Relaxed surfaces of Cu2SiZnTe4 (I-4)

Miller indices refer to the conventional cell with roughly a = 5.9 Å, c = 11.9 Å. A slab's termination, or an adsorbate's site, needn't be the most stable one. Unless it was free, the lattice is the bulk crystal's, which may come from another functional.

A (101) slab (6 Cu, 3 Si, 12 Te and 3 Zn atoms), relaxed in r2SCAN+rVV10 with the first 10 atoms held:
24
Lattice="5.9548 0 0 -2.9774 6.6131 0 0 0 29.5627" pbc="T T F"
Te 1.446 5.895 11.798
Cu 2.977 3.932 12.447
Te 1.514 1.938 13.157
Cu 0 6.568 13.776
Te -1.446 4.578 14.411
Si 0 2.592 15.106
Te 4.441 0.636 15.739
Zn 2.977 5.228 16.435
Te 1.446 3.214 17.116
Cu 2.977 1.251 17.764
Te 0.976 4.514 7.534
Cu 2.976 5.696 8.234
Cu 2.644 3.132 8.775
Te 1.626 0.715 9.063
Si 0.027 5.291 9.769
Te -1.506 3.346 10.449
Zn 0.023 1.279 11.12
Te -1.459 5.854 18.455
Cu 0.076 3.939 19.179
Te 4.571 1.896 19.642
Si 2.984 6.487 20.444
Zn 2.572 2.344 21.186
Te 1.431 4.647 21.204
Te 1.3 0.526 22.435

A (100) slab (8 Cu, 4 Si, 16 Te and 4 Zn atoms), relaxed in r2SCAN+rVV10:
32
Lattice="5.9548 0 0 0 11.8099 0 0 0 26.2207" pbc="T T F"
Te 1.801 1.543 6.964
Te 4.22 10.243 6.951
Si 3.02 11.755 8.443
Cu 5.686 9.482 8.747
Zn 0.23 2.234 8.754
Cu 3.027 5.844 9.666
Te 4.744 7.48 10.04
Te 1.213 4.349 10.128
Te 1.534 10.453 10.101
Te 4.303 1.39 10.183
Zn 3.032 8.869 11.531
Cu 5.951 0.035 11.602
Cu 2.89 3.034 11.55
Si 5.929 5.93 11.717
Te 1.474 1.511 13.094
Te 4.374 4.435 13.079
Te 1.504 7.416 13.127
Te 4.558 10.34 13.142
Si 3.003 0.025 14.503
Cu 2.982 5.94 14.619
Zn 5.9 2.964 14.689
Cu 0.087 8.939 14.67
Te 4.629 7.295 16.038
Te 1.444 4.548 16.119
Te 1.765 10.254 16.093
Te 4.188 1.575 16.181
Cu 5.905 11.749 16.555
Cu 3.246 3.577 17.473
Zn 2.747 8.139 17.466
Si 5.912 5.85 17.778
Te 4.712 4.338 19.269
Te 1.176 7.448 19.257

A (101) slab (12 Cu, 6 Si, 24 Te and 6 Zn atoms), relaxed in r2SCAN+rVV10 with the first 22 atoms held:
48
Lattice="7.2525 0 0 -2.3632 10.8597 0 0 0 30.2114" pbc="T T F"
Te -0.026 1.691 11.798
Te 2.419 7.121 11.798
Cu 4.808 1.101 12.447
Cu 0 6.53 12.447
Te 3.59 3.253 13.157
Te -1.218 8.683 13.157
Cu 1.182 2.733 13.776
Cu 3.626 8.163 13.776
Te -0.04 4.869 14.411
Te 2.405 10.299 14.411
Si 4.808 4.366 15.106
Si 0 9.796 15.106
Te 1.202 1.12 15.739
Te 3.646 6.549 15.739
Zn 5.989 0.569 16.435
Zn 1.182 5.999 16.435
Te 4.782 2.792 17.116
Te -0.026 8.222 17.116
Cu 2.363 2.201 17.764
Cu 4.808 7.631 17.764
Te 1.146 4.354 18.474
Te 3.59 9.784 18.474
Te 1.38 7.902 7.648
Te 6.061 2.386 7.713
Cu 5.507 0.089 8.658
Te 2.32 3.836 8.947
Cu -0.631 7.211 8.89
Cu 3.898 1.908 8.992
Te 4.862 9.102 9.005
Si -0.006 3.234 9.742
Si 2.44 8.66 9.71
Te 6.066 5.401 10.482
Te 1.233 10.815 10.552
Zn 3.535 4.883 11.005
Zn -1.312 10.301 11.035
Cu 1.215 9.187 19.135
Cu 6.008 3.75 19.155
Te 2.336 0.5 19.675
Te 4.711 5.918 19.662
Si 7.151 0.157 20.372
Si 2.329 5.363 20.459
Te 1.036 7.499 21.06
Zn 3.544 2.129 21.227
Te 6.109 2.277 21.245
Zn -1.587 7.514 21.362
Cu 2.853 8.715 22.063
Te 2.431 4.026 22.528
Te 5.004 9.666 22.583

A (110) slab (6 Cu, 3 Si, 12 Te and 3 Zn atoms), relaxed in r2SCAN+rVV10 with the first 8 atoms held:
24
Lattice="7.2525 0 0 -2.3632 6.8567 0 0 0 24.8475" pbc="T T F"
Te 2.47 5.981 11.341
Cu 0 0 11.389
Te 0.04 2.572 11.438
Si 2.445 3.428 11.389
Zn 3.626 0 13.494
Te 3.662 2.62 13.482
Cu -1.182 3.428 13.494
Te -1.202 5.969 13.507
Te 2.438 5.855 6.793
Te -0.222 2.485 7.056
Cu 1.942 3.583 7.755
Si 6.514 0.241 8.13
Cu 4.167 0.077 9.038
Te 3.682 2.619 9.31
Zn -1.096 3.618 9.281
Te -1 6.215 9.257
Te 0.082 2.57 15.537
Si 7.243 0.021 15.596
Te 2.496 5.937 15.617
Cu 2.594 3.311 15.766
Cu 3.316 0.405 17.054
Zn 5.549 3.549 17.132
Te -1.227 6.097 17.673
Te 3.424 2.653 18.076

A (102) slab (10 Cu, 5 Si, 20 Te and 5 Zn atoms), relaxed in r2SCAN+rVV10 with the first 8 atoms held:
40
Lattice="5.9548 0 0 0 16.7724 0 0 0 22.7159" pbc="T T F"
Te 1.463 12.603 11.332
Te 1.532 16.762 11.323
Cu 2.977 2.079 11.352
Te 1.514 4.156 11.393
Cu 2.977 6.272 11.352
Te 1.446 8.34 11.359
Zn 2.977 10.465 11.352
Si 2.977 14.658 11.352
Te 1.277 12.565 6.729
Te 1.486 4.138 7.007
Te 1.389 0.053 7.054
Te 1.241 8.408 7.101
Cu 2.467 6.322 7.723
Cu 2.427 10.579 7.744
Zn 2.495 14.494 7.707
Si 2.596 2.06 7.767
Cu 0.268 12.49 9.058
Zn 0.022 4.287 9.232
Si 5.916 8.43 9.224
Te 4.504 10.546 9.214
Te 4.514 2.036 9.314
Te 4.42 6.348 9.252
Te 4.519 14.535 9.3
Cu 5.951 16.655 9.272
Te 4.452 2.025 13.425
Si 5.891 4.101 13.43
Te 4.569 6.303 13.362
Te 4.5 10.446 13.512
Cu 0.016 12.635 13.454
Te 4.408 14.673 13.47
Cu 0.112 8.383 13.553
Zn 0.214 16.717 13.661
Zn 2.54 6.218 14.897
Cu 2.493 1.959 15.002
Si 2.472 10.501 14.954
Cu 2.417 14.643 15.006
Te 1.243 4.112 15.584
Te 1.319 12.503 15.714
Te 1.439 8.403 15.782
Te 1.366 16.703 15.926

A (110) slab (12 Cu, 6 Si, 24 Te and 6 Zn atoms), relaxed in r2SCAN+rVV10:
48
Lattice="8.4213 0 0 0 11.8099 0 0 0 26.989" pbc="T T F"
Te 5.916 1.508 6.808
Te 1.706 1.617 7.049
Cu 3.846 0.534 7.873
Si 7.936 0.971 8.129
Te 8.289 10.324 8.859
Cu 6.53 2.596 9.137
Te 4.569 4.337 9.083
Zn 2.428 2.979 9.25
Te 0.08 4.346 9.297
Te 3.943 10.329 9.419
Zn 6.255 9.257 9.935
Cu 1.703 9.508 10.383
Cu 4.236 5.609 11.222
Te 2.092 7.177 11.28
Cu 0.127 11.457 11.254
Te 6.364 1.217 11.353
Te 2.08 1.389 11.404
Si 8.387 5.737 11.385
Te 6.277 7.204 11.458
Si 4.156 11.747 11.515
Te 4.129 4.317 13.427
Cu 2.056 2.829 13.502
Zn 6.25 2.753 13.495
Te 8.386 4.281 13.507
Zn 2.171 8.658 13.494
Cu 6.365 8.734 13.487
Te 0.036 10.186 13.482
Te 4.293 10.222 13.562
Te 2.144 1.299 15.531
Si 4.265 5.842 15.474
Te 2.057 7.122 15.635
Te 6.342 7.294 15.585
Si 0.034 11.641 15.604
Te 6.33 1.272 15.709
Cu 8.295 5.552 15.735
Cu 4.185 11.514 15.766
Cu 6.719 3.603 16.606
Zn 2.166 3.352 17.054
Te 4.478 4.424 17.569
Zn 5.994 8.884 17.739
Te 8.342 10.251 17.692
Cu 1.892 8.501 17.852
Te 3.852 10.242 17.906
Te 0.132 4.419 18.13
Si 0.485 6.876 18.86
Cu 4.575 6.439 19.116
Te 6.715 7.522 19.94
Te 2.505 7.413 20.181
